Relaxed structures from a DFT study of Pt on C's site in SiC (P63mc)

They can include metastable forms and reference structures, such as a clean host or a free molecule. Learned potentials proposed many of the starting structures, and made any amorphous part.

A periodic cell (C47PtSi48, charge +2), relaxed in DD-RSH-CAM:
96
Lattice="0 0 10.0772 9.2335 5.3309 0 0 10.6619 0" pbc="T T T"
Si 4.617 2.665 0.005
Si 0.007 5.341 0.007
Si 3.084 5.337 0.003
Si 4.629 7.997 0.006
Si 6.163 10.664 0.003
Pt 0.009 0.005 1.618
C 1.567 2.702 1.895
C 4.62 2.667 1.894
C 0.007 5.339 1.895
C 3.08 5.34 1.886
C 6.123 5.336 1.893
C 1.561 7.966 1.892
C 4.628 7.998 1.895
C 7.678 8.03 1.892
C 3.124 10.668 1.894
C 6.162 10.658 1.886
C 7.683 13.295 1.894
Si 3.09 1.785 2.539
Si 4.586 4.436 2.527
Si 1.555 4.483 2.527
Si 0.005 7.103 2.537
Si 3.11 7.087 2.528
Si 6.154 7.114 2.537
Si 4.66 9.767 2.527
Si 7.692 9.811 2.528
Si 6.135 12.415 2.527
Si 0.007 2.011 2.62
Si 7.506 4.333 2.618
Si 1.747 9.661 2.621
C 3.082 1.779 4.426
C 4.613 4.441 4.416
C 1.545 4.457 4.416
C 0.005 7.114 4.425
C 3.092 7.106 4.416
C 6.164 7.109 4.425
C 4.633 9.771 4.416
C 7.7 9.786 4.417
C 6.153 12.436 4.416
C 0.007 1.805 4.463
C 7.677 4.432 4.46
C 1.567 9.765 4.463
Si 0.006 0.003 5.029
Si 4.624 2.669 5.048
Si 0.006 5.336 5.048
Si 3.085 5.335 5.049
Si 4.625 7.999 5.048
Si 6.163 10.665 5.049
Si 1.565 2.694 5.051
Si 6.132 5.338 5.053
Si 1.556 7.973 5.052
Si 7.683 8.022 5.052
Si 3.116 10.67 5.051
Si 7.69 13.302 5.053
C 1.554 2.69 6.925
C 4.625 2.67 6.933
C 0.006 5.333 6.933
C 3.085 5.334 6.934
C 6.141 5.33 6.927
C 1.56 7.983 6.926
C 4.622 8 6.933
C 7.694 8.021 6.926
C 3.107 10.662 6.925
C 6.162 10.665 6.934
C 7.688 13.314 6.927
C 0.007 0.004 6.977
Si 1.611 0.93 7.499
Si 7.639 6.26 7.499
Si 0.008 8.816 7.499
Si 0.009 3.564 7.561
Si 3.097 3.566 7.567
Si 6.158 3.554 7.562
Si 1.548 6.209 7.567
Si 4.611 6.228 7.568
Si 3.091 8.886 7.561
Si 6.151 8.897 7.567
Si 7.7 11.54 7.568
Si 4.638 11.56 7.567
Si 0.008 0.004 9.408
C 1.593 0.92 9.414
C 7.658 6.249 9.413
C 0.008 8.838 9.413
C 0.008 3.562 9.456
C 3.087 3.562 9.46
C 6.16 3.556 9.457
C 1.548 6.221 9.458
C 4.622 6.224 9.46
C 3.089 8.887 9.456
C 6.162 8.89 9.458
C 4.629 11.554 9.459
C 7.701 11.552 9.46
Si 1.545 2.694 10.076
Si 6.143 5.321 10.075
Si 1.568 7.99 10.075
Si 7.703 8.024 10.075
Si 3.106 10.652 10.076
Si 7.68 13.32 10.076

A periodic cell (C47PtSi48, charge +1, net moment 1 μB), relaxed in DD-RSH-CAM:
96
Lattice="0 0 10.0772 9.2335 5.3309 0 0 10.6619 0" pbc="T T T"
Si 0.006 5.339 0
Si 4.626 7.999 0
C 1.574 2.717 1.878
C 4.608 2.66 1.88
Pt 9.003 5.202 1.947
C 0.002 5.336 1.89
C 3.061 5.343 1.879
C 6.069 5.36 1.862
C 1.558 7.973 1.882
C 4.622 7.996 1.889
C 7.683 8.026 1.881
C 6.153 10.64 1.879
C 3.136 10.667 1.879
C 7.675 13.234 1.863
Si 3.082 1.78 2.523
Si 4.564 4.435 2.52
Si 1.545 4.482 2.519
Si 0.004 7.104 2.528
Si 3.1 7.09 2.52
Si 6.155 7.114 2.527
Si 4.652 9.759 2.518
Si 7.69 9.802 2.52
Si 6.122 12.396 2.519
Si 0.033 1.998 2.574
Si 1.742 9.692 2.575
Si 7.171 14.8 2.726
C 0.01 1.809 4.435
C 3.082 1.78 4.414
C 4.606 4.446 4.413
C 1.542 4.455 4.41
C 0.002 7.117 4.419
C 3.087 7.108 4.411
C 6.165 7.105 4.419
C 1.571 9.767 4.435
C 4.628 9.77 4.41
C 7.698 9.782 4.411
C 6.153 12.427 4.413
C 7.661 4.423 4.491
Si 0.008 0.005 5.017
Si 1.56 2.687 5.045
Si 4.623 2.669 5.039
Si 0.004 5.336 5.039
Si 3.076 5.339 5.045
Si 1.551 7.985 5.045
Si 4.623 7.997 5.039
Si 7.691 8.013 5.045
Si 3.107 10.67 5.045
Si 6.161 10.656 5.045
Si 6.124 5.341 5.075
Si 7.688 13.295 5.076
C 0.01 0.006 6.917
C 1.552 2.683 6.919
C 4.624 2.67 6.925
C 0.005 5.333 6.925
C 3.08 5.338 6.929
C 6.145 5.338 6.942
C 1.551 7.995 6.923
C 4.622 8 6.925
C 7.699 8.008 6.923
C 3.099 10.665 6.919
C 6.162 10.66 6.929
C 7.696 13.315 6.943
Si 1.575 0.909 7.514
Si 7.686 6.235 7.523
Si 0.009 8.869 7.524
Si 0.009 3.561 7.554
Si 3.091 3.565 7.558
Si 6.159 3.556 7.56
Si 1.542 6.22 7.559
Si 4.611 6.23 7.565
Si 3.088 8.889 7.554
Si 6.158 8.888 7.559
Si 7.701 11.539 7.565
Si 4.633 11.557 7.558
C 1.592 0.919 9.404
C 0.01 3.562 9.45
C 3.091 3.567 9.448
C 7.686 6.239 9.421
C 0.012 8.869 9.421
C 3.09 8.89 9.45
C 6.163 8.886 9.45
C 4.634 11.555 9.449
C 6.161 3.557 9.454
C 1.544 6.225 9.45
C 4.616 6.228 9.451
C 7.701 11.545 9.452
Si 0.039 0.024 9.807
Si 1.552 2.688 10.063
Si 4.617 2.666 10.072
Si 3.079 5.34 10.072
Si 6.149 5.332 10.059
Si 1.557 7.997 10.066
Si 7.704 8.012 10.065
Si 3.103 10.663 10.063
Si 6.163 10.659 10.072
Si 7.693 13.321 10.059

A periodic cell (C47PtSi48), relaxed in DD-RSH-CAM:
96
Lattice="0 0 10.0772 9.2335 5.3309 0 0 10.6619 0" pbc="T T T"
Si 0.009 5.341 0.002
Si 3.085 5.338 0.002
Si 4.63 8 0.001
Si 6.163 10.666 0.002
C 6.095 5.399 1.836
C 7.72 13.234 1.837
C 4.575 2.641 1.85
C 1.553 2.7 1.881
C 0.011 5.333 1.889
C 3.074 5.331 1.883
C 1.574 7.971 1.882
C 4.624 8.004 1.888
C 7.689 8.04 1.88
C 3.11 10.656 1.881
C 6.148 10.657 1.883
Pt 8.854 5.117 2.026
Si 3.071 1.774 2.507
Si 4.617 4.41 2.523
Si 1.549 4.469 2.514
Si 0.018 7.105 2.513
Si 3.108 7.085 2.515
Si 6.163 7.126 2.513
Si 4.642 9.769 2.514
Si 7.69 9.812 2.515
Si 6.127 12.451 2.522
Si 0.018 1.937 2.554
Si 1.681 9.71 2.555
Si 6.98 14.689 2.808
C 0.017 1.812 4.431
C 3.086 1.782 4.406
C 1.546 4.454 4.409
C 4.606 4.456 4.421
C 0.012 7.118 4.412
C 3.093 7.109 4.409
C 6.17 7.113 4.411
C 1.577 9.771 4.432
C 4.629 9.773 4.409
C 7.703 9.786 4.409
C 6.162 12.422 4.421
C 7.687 4.438 4.494
Si 0.022 0.013 5.016
Si 1.564 2.686 5.041
Si 4.631 2.674 5.033
Si 0.01 5.338 5.033
Si 3.078 5.342 5.043
Si 1.559 7.99 5.037
Si 4.628 8.001 5.033
Si 7.7 8.017 5.036
Si 3.107 10.673 5.041
Si 6.165 10.656 5.043
Si 6.135 5.348 5.075
Si 7.7 13.3 5.076
C 0.015 0.009 6.913
C 1.555 2.68 6.921
C 4.628 2.672 6.923
C 0.01 5.336 6.921
C 3.081 5.342 6.928
C 6.152 5.343 6.945
C 1.556 7.997 6.918
C 4.626 8.003 6.921
C 7.704 8.011 6.917
C 3.098 10.669 6.921
C 6.166 10.66 6.928
C 7.703 13.318 6.945
Si 1.568 0.905 7.529
Si 7.698 6.238 7.527
Si 0.018 8.879 7.528
Si 0.013 3.563 7.552
Si 3.093 3.568 7.556
Si 6.164 3.558 7.563
Si 1.547 6.223 7.559
Si 4.613 6.233 7.564
Si 3.092 8.892 7.553
Si 6.163 8.89 7.559
Si 7.704 11.54 7.565
Si 4.636 11.556 7.556
C 1.579 0.912 9.423
C 0.013 3.564 9.447
C 3.089 3.569 9.442
C 1.547 6.226 9.45
C 4.618 6.231 9.447
C 7.698 6.245 9.414
C 0.023 8.876 9.415
C 3.093 8.892 9.447
C 6.165 8.89 9.449
C 7.704 11.545 9.447
C 4.633 11.553 9.442
C 6.165 3.559 9.455
Si 0.03 0.02 9.893
Si 1.554 2.686 10.068
Si 4.612 2.663 10.067
Si 6.16 5.344 10.056
Si 1.558 7.997 10.068
Si 7.705 8.015 10.067
Si 3.101 10.665 10.068
Si 7.708 13.324 10.057

A periodic cell (C47PtSi48, charge -1, net moment 1 μB), relaxed in DD-RSH-CAM:
96
Lattice="0 0 10.0772 9.2335 5.3309 0 0 10.6619 0" pbc="T T T"
Si 0.008 5.341 0.005
Si 3.085 5.338 0.008
Si 4.629 8 0.004
Si 6.163 10.666 0.008
C 6.095 5.401 1.839
C 7.723 13.235 1.84
C 4.58 2.644 1.855
C 1.555 2.699 1.885
C 0.012 5.333 1.892
C 3.076 5.333 1.886
C 1.57 7.983 1.887
C 4.626 8.005 1.89
C 7.697 8.031 1.885
C 3.11 10.658 1.886
C 6.151 10.659 1.886
Pt 8.893 5.137 1.959
Si 3.071 1.774 2.51
Si 4.632 4.411 2.522
Si 1.551 4.466 2.513
Si 0.02 7.109 2.515
Si 3.104 7.09 2.513
Si 6.167 7.124 2.515
Si 4.641 9.772 2.512
Si 7.692 9.806 2.512
Si 6.136 12.465 2.522
Si 0.03 1.908 2.575
Si 1.662 9.735 2.579
Si 7.049 14.729 2.807
C 0.013 1.829 4.449
C 3.08 1.778 4.411
C 1.543 4.457 4.407
C 4.6 4.451 4.419
C 0.008 7.122 4.417
C 3.095 7.105 4.406
C 6.171 7.107 4.416
C 4.631 9.77 4.407
C 7.701 9.79 4.406
C 6.155 12.419 4.419
C 7.654 4.419 4.536
C 1.591 9.758 4.452
Si 0.011 0.006 4.981
Si 1.555 2.69 5.047
Si 4.628 2.671 5.034
Si 0.007 5.34 5.033
Si 3.076 5.34 5.04
Si 1.566 7.988 5.043
Si 4.628 7.998 5.034
Si 7.702 8.023 5.042
Si 3.108 10.663 5.048
Si 6.162 10.656 5.04
Si 6.125 5.334 5.085
Si 7.683 13.299 5.085
C 0.013 0.008 6.901
C 1.557 2.685 6.921
C 4.627 2.672 6.925
C 0.008 5.335 6.924
C 3.08 5.34 6.929
C 6.139 5.345 6.946
C 1.56 7.988 6.915
C 4.625 8.002 6.924
C 7.698 8.019 6.914
C 3.104 10.668 6.922
C 6.164 10.659 6.929
C 7.699 13.306 6.947
Si 1.57 0.907 7.519
Si 0.011 3.56 7.55
Si 7.69 6.242 7.51
Si 0.017 8.871 7.512
Si 3.092 3.565 7.561
Si 6.165 3.559 7.561
Si 1.544 6.223 7.564
Si 4.611 6.234 7.572
Si 3.089 8.892 7.55
Si 6.162 8.888 7.563
Si 7.704 11.538 7.572
Si 4.633 11.557 7.561
C 1.586 0.916 9.398
C 0.013 3.565 9.447
C 3.089 3.568 9.447
C 7.683 6.256 9.374
C 0.025 8.86 9.377
C 3.093 8.892 9.448
C 4.633 11.554 9.447
C 6.166 3.56 9.455
C 1.547 6.226 9.455
C 4.616 6.229 9.453
C 6.164 8.89 9.454
C 7.702 11.545 9.453
Si 0.018 0.015 9.846
Si 1.551 2.676 10.069
Si 4.614 2.665 10.072
Si 6.173 5.348 10.058
Si 1.551 8.004 10.069
Si 7.707 8.005 10.067
Si 3.091 10.668 10.07
Si 7.718 13.334 10.059

A periodic cell (C47PtSi48, charge +1, net moment 1 μB), relaxed in DD-RSH-CAM:
96
Lattice="0 0 10.0772 9.2335 5.3309 0 0 10.6619 0" pbc="T T T"
Si 4.617 2.665 0
Si 0.004 5.337 0.002
Si 4.624 7.997 0.001
C 1.579 2.727 1.878
C 4.607 2.659 1.886
Pt 9.064 5.241 1.922
C -0.001 5.337 1.89
C 3.06 5.343 1.879
C 6.058 5.347 1.874
C 1.557 7.966 1.881
C 4.622 7.992 1.89
C 7.677 8.028 1.88
C 6.151 10.637 1.879
C 3.143 10.664 1.879
C 7.657 13.227 1.874
Si 3.081 1.779 2.524
Si 4.559 4.435 2.522
Si 1.545 4.487 2.518
Si 3.101 7.087 2.521
Si 6.152 7.106 2.53
Si 4.654 9.755 2.518
Si 7.687 9.804 2.521
Si 6.119 12.389 2.523
Si 9.229 12.435 2.53
Si 0.035 2.022 2.578
Si 1.758 9.681 2.58
Si 7.255 14.844 2.695
C 0.006 1.809 4.436
C 3.077 1.776 4.415
C 4.599 4.441 4.416
C 1.538 4.454 4.41
C 3.084 7.104 4.412
C 6.16 7.101 4.421
C 1.569 9.762 4.438
C 4.625 9.766 4.41
C 7.694 9.78 4.412
C 6.146 12.423 4.416
C 9.23 12.444 4.421
C 7.644 15.073 4.498
Si 1.557 2.686 5.047
Si 4.617 2.664 5.043
Si 0 5.333 5.042
Si 3.073 5.335 5.046
Si 9.232 5.33 5.011
Si 1.547 7.98 5.047
Si 4.619 7.994 5.042
Si 7.685 8.011 5.046
Si 3.104 10.666 5.047
Si 6.156 10.654 5.047
Si 6.118 5.335 5.076
Si 7.68 13.291 5.076
C 0.006 0.003 6.911
C 1.55 2.683 6.918
C 4.622 2.667 6.928
C 0.003 5.331 6.926
C 3.079 5.336 6.929
C 6.141 5.334 6.944
C 1.549 7.991 6.924
C 4.619 7.997 6.926
C 7.696 8.007 6.923
C 3.099 10.661 6.918
C 6.16 10.659 6.929
C 7.691 13.311 6.944
Si 1.574 0.908 7.506
Si 7.681 6.233 7.52
Si 0.005 8.865 7.521
Si 0.006 3.559 7.554
Si 3.09 3.563 7.559
Si 1.541 6.216 7.56
Si 4.609 6.228 7.567
Si 3.086 8.886 7.554
Si 6.154 8.887 7.559
Si 7.699 11.537 7.568
Si 4.631 11.555 7.559
Si 6.156 14.215 7.565
C 1.597 0.922 9.391
C 0.009 3.56 9.45
C 3.09 3.566 9.449
C 7.681 6.239 9.418
C 0.01 8.864 9.419
C 6.16 8.886 9.45
C 4.633 11.554 9.45
C 6.16 3.555 9.458
C 1.542 6.222 9.45
C 4.616 6.226 9.454
C 3.087 8.889 9.45
C 7.7 11.545 9.454
Si 0.043 0.026 9.782
Si 1.553 2.687 10.063
Si 3.079 5.338 10.073
Si 6.147 5.328 10.068
Si 1.555 7.994 10.066
Si 7.701 8.011 10.065
Si 3.103 10.662 10.063
Si 6.161 10.658 10.073
Si 7.689 13.32 10.068

A periodic cell (C47PtSi48, charge -2), relaxed in DD-RSH-CAM:
96
Lattice="0 0 10.0772 9.2335 5.3309 0 0 10.6619 0" pbc="T T T"
Si 4.619 2.668 0.009
Si 0.002 5.341 0.009
Si 3.078 5.339 0.008
Si 6.184 5.342 -0.001
Si 4.625 7.996 0.007
Si 6.16 10.661 0.008
Si 7.719 13.348 0.001
C 1.58 2.732 1.886
C 4.607 2.659 1.885
Pt 9.052 5.227 1.91
C 0.002 5.339 1.895
C 3.054 5.35 1.885
C 6.038 5.362 1.87
C 1.552 8.005 1.893
C 4.625 7.993 1.893
C 7.706 8.003 1.889
C 6.153 10.629 1.885
C 3.147 10.663 1.89
C 7.662 13.202 1.87
Si 3.076 1.776 2.518
Si 4.581 4.438 2.519
Si 1.543 4.479 2.512
Si -0.001 7.122 2.523
Si 3.091 7.104 2.514
Si 6.168 7.1 2.522
Si 4.646 9.759 2.512
Si 7.697 9.787 2.513
Si 6.134 12.406 2.519
Si 0.077 1.926 2.608
Si 1.701 9.764 2.625
Si 7.263 14.847 2.699
C 4.592 4.439 4.411
C 1.542 4.465 4.408
C 0 7.124 4.424
C 3.097 7.098 4.407
C 6.17 7.098 4.423
C 4.64 9.764 4.408
C 7.697 9.793 4.407
C 3.074 12.436 4.419
C 6.142 12.417 4.411
C 0.011 1.858 4.473
C 1.621 9.738 4.486
C 7.609 15.054 4.53
Si 9.231 15.987 4.89
Si 0.004 5.342 5.037
Si 3.076 5.337 5.041
Si 4.628 7.993 5.037
Si 7.701 8.029 5.05
Si 6.161 10.656 5.041
Si 4.621 13.328 5.036
Si 1.548 2.699 5.059
Si 6.117 5.314 5.078
Si 1.573 7.982 5.055
Si 3.115 10.652 5.063
Si 7.662 13.301 5.08
C 0.004 0.004 6.864
C 1.557 2.691 6.923
C 4.624 2.67 6.928
C 0.003 5.334 6.928
C 3.078 5.336 6.933
C 6.125 5.34 6.937
C 1.559 7.977 6.918
C 4.621 7.998 6.928
C 7.689 8.025 6.913
C 3.11 10.666 6.926
C 6.16 10.661 6.933
C 7.688 13.298 6.939
Si 1.563 0.903 7.5
Si 0.007 3.556 7.549
Si 7.681 6.239 7.486
Si 0.01 8.867 7.491
Si 3.09 3.56 7.571
Si 6.163 3.558 7.561
Si 1.539 6.221 7.57
Si 4.611 6.23 7.578
Si 3.083 8.89 7.551
Si 6.158 8.885 7.568
Si 7.7 11.54 7.579
Si 4.628 11.558 7.572
C 7.658 6.264 9.336
C 0.019 8.843 9.345
C 1.589 0.92 9.361
C 0.011 3.563 9.45
C 3.09 3.567 9.457
C 6.164 3.559 9.458
C 1.542 6.227 9.461
C 4.615 6.223 9.461
C 3.09 8.892 9.452
C 6.162 8.887 9.458
C 7.695 11.549 9.461
C 4.631 11.557 9.459
Si 9.228 5.342 9.803
Si 1.549 2.663 10.071
Si 1.537 8.017 10.071
Si 7.709 7.989 10.068
Si 3.077 10.673 10.073

A periodic cell (C47PtSi48, net moment 2 μB), relaxed in DD-RSH-CAM:
96
Lattice="0 0 10.0772 9.2335 5.3309 0 0 10.6619 0" pbc="T T T"
Si 4.617 2.667 0.006
Si 0.002 5.337 0.005
Si 3.078 5.337 0.001
Si 4.622 7.996 0.005
Si 6.159 10.659 0.001
Pt 9.132 5.276 1.833
C 1.58 2.727 1.887
C 4.612 2.662 1.893
C 0.001 5.339 1.893
C 3.062 5.347 1.883
C 6.066 5.34 1.885
C 1.55 7.985 1.89
C 4.624 7.993 1.893
C 7.69 8.012 1.888
C 6.156 10.637 1.883
C 3.145 10.666 1.889
C 7.656 13.239 1.885
Si 3.08 1.779 2.528
Si 4.566 4.439 2.521
Si 1.546 4.484 2.518
Si 3.096 7.096 2.519
Si 6.158 7.102 2.531
Si 4.653 9.759 2.518
Si 7.693 9.795 2.519
Si 6.126 12.393 2.521
Si 9.228 12.443 2.532
Si 0.049 1.99 2.619
Si 1.741 9.709 2.625
Si 7.366 14.909 2.661
C 3.074 1.775 4.422
C 4.597 4.438 4.413
C 1.54 4.459 4.411
C -0.001 7.118 4.425
C 3.09 7.102 4.411
C 6.164 7.102 4.424
C 4.631 9.765 4.411
C 7.695 9.787 4.411
C 6.142 12.424 4.413
C 0.006 1.831 4.471
C 7.633 4.406 4.495
C 1.59 9.751 4.475
Si 4.615 2.664 5.042
Si 0.002 5.337 5.042
Si 3.075 5.334 5.046
Si 9.231 5.329 4.979
Si 4.623 7.994 5.042
Si 6.157 10.658 5.046
Si 1.554 2.694 5.058
Si 6.119 5.326 5.067
Si 1.559 7.977 5.054
Si 7.689 8.023 5.053
Si 3.11 10.66 5.059
Si 7.673 13.297 5.068
C 0.001 0.001 6.9
C 1.552 2.689 6.923
C 4.62 2.667 6.931
C 0.002 5.332 6.93
C 3.078 5.334 6.933
C 6.13 5.332 6.931
C 1.555 7.981 6.922
C 4.619 7.997 6.93
C 7.689 8.019 6.92
C 3.105 10.661 6.924
C 6.158 10.661 6.933
C 7.683 13.305 6.932
Si 1.574 0.909 7.497
Si 7.667 6.239 7.496
Si 0.004 8.853 7.498
Si 0.004 3.558 7.556
Si 3.089 3.562 7.568
Si 6.157 3.554 7.561
Si 1.54 6.216 7.567
Si 4.609 6.227 7.571
Si 3.084 8.886 7.557
Si 6.153 8.888 7.567
Si 7.697 11.54 7.572
Si 4.628 11.556 7.569
C 1.593 0.921 9.368
C 7.653 6.253 9.366
C 0.008 8.837 9.37
C 0.007 3.559 9.454
C 3.087 3.563 9.458
C 6.159 3.556 9.457
C 1.541 6.222 9.459
C 4.614 6.224 9.459
C 3.084 8.889 9.454
C 6.159 8.887 9.457
C 7.696 11.546 9.459
C 4.628 11.554 9.459
Si 0.007 0.009 9.706
Si 1.546 2.673 10.069
Si 6.159 5.331 10.072
Si 1.544 8.004 10.069
Si 7.702 7.999 10.068
Si 3.085 10.665 10.07
Si 7.696 13.331 10.073

A periodic cell (C47PtSi48, charge +1, atomic moments summing to 0.5 μB), relaxed in r2SCAN:
96
Lattice="0 0 10.0772 9.2335 5.3309 0 0 10.6619 0" pbc="T T T"
Si 4.609 2.669 0
Si 9.227 10.669 -0.001
C 1.55 2.705 1.884
C 4.61 2.667 1.889
C 3.07 5.325 1.881
C 6.093 5.343 1.877
C 1.544 7.914 1.857
C 4.625 7.993 1.879
C 7.663 8.029 1.878
Pt 0.236 10.51 1.946
C 3.165 10.701 1.86
C 6.167 10.657 1.881
C 9.229 10.668 1.888
C 7.666 13.295 1.88
Si 3.076 1.788 2.529
Si 4.578 4.436 2.52
Si 1.541 4.478 2.52
Si 3.105 7.082 2.523
Si 6.144 7.112 2.522
Si 4.658 9.763 2.523
Si 7.685 9.804 2.519
Si 6.127 12.415 2.521
Si 9.22 12.434 2.528
Si 7.487 4.353 2.572
Si 9.214 7.315 2.575
Si 2.083 9.469 2.739
C 3.07 1.776 4.42
C 4.603 4.441 4.411
C 7.658 4.433 4.434
C 1.535 4.453 4.411
C 3.08 7.098 4.418
C 6.151 7.111 4.413
C 9.225 7.141 4.436
C 4.626 9.777 4.417
C 7.69 9.785 4.411
C 6.144 12.435 4.412
C 9.231 12.447 4.419
C 1.572 9.756 4.499
Si 1.546 2.684 5.046
Si 4.612 2.668 5.041
Si 3.073 5.328 5.046
Si 6.126 5.34 5.046
Si 9.225 5.336 5.018
Si 4.613 8 5.042
Si 7.675 8.017 5.046
Si 6.157 10.667 5.046
Si 9.23 10.666 5.04
Si 7.681 13.313 5.044
Si 1.545 7.965 5.078
Si 3.11 10.676 5.08
C 1.536 2.68 6.922
C 4.612 2.671 6.926
C 3.071 5.331 6.928
C 6.135 5.335 6.919
C 9.224 5.336 6.913
C 1.539 7.985 6.944
C 4.61 8.001 6.927
C 7.683 8.012 6.919
C 3.088 10.669 6.945
C 6.152 10.668 6.928
C 9.227 10.665 6.925
C 7.681 13.324 6.921
Si 1.549 0.906 7.52
Si 7.664 6.238 7.512
Si 9.225 14.199 7.519
Si 3.078 3.56 7.56
Si 6.147 3.559 7.554
Si 1.534 6.208 7.564
Si 4.603 6.226 7.557
Si 3.078 8.887 7.563
Si 6.146 8.895 7.557
Si 9.227 8.892 7.553
Si 7.69 11.549 7.558
Si 4.626 11.562 7.565
C 1.552 0.912 9.415
C 6.148 3.561 9.449
C 1.533 6.216 9.45
C 4.603 6.226 9.447
C 7.647 6.248 9.4
C 6.147 8.894 9.447
C 9.225 8.893 9.449
C 7.691 11.553 9.45
C 9.221 14.195 9.412
C 3.075 3.559 9.452
C 3.075 8.89 9.456
C 4.621 11.559 9.451
Si 9.196 5.35 9.801
Si 1.531 2.684 10.067
Si 3.07 5.334 10.073
Si 6.132 5.334 10.062
Si 1.539 7.991 10.056
Si 4.616 7.998 10.074
Si 7.683 8.014 10.061
Si 3.085 10.667 10.059
Si 6.153 10.665 10.073
Si 7.675 13.325 10.065
